Relaxed crystal structures

Dy3SnC (Pm-3m), relaxed in r2SCAN:
{"group": "Pm-3m", "cell": {"a": 4.871}, "sites": [["Dy", "3c", 0, 0.5, 0.5], ["Sn", "1a", 0, 0, 0], ["C", "1b", 0.5, 0.5, 0.5]]}

ThRh3C (Pm-3m), relaxed in r2SCAN:
{"group": "Pm-3m", "cell": {"a": 4.245}, "sites": [["Th", "1a", 0, 0, 0], ["Rh", "3c", 0, 0.5, 0.5], ["C", "1b", 0.5, 0.5, 0.5]]}

Sc3TlC (Pm-3m), relaxed in r2SCAN:
{"group": "Pm-3m", "cell": {"a": 4.536}, "sites": [["Sc", "3c", 0, 0.5, 0.5], ["Tl", "1a", 0, 0, 0], ["C", "1b", 0.5, 0.5, 0.5]]}
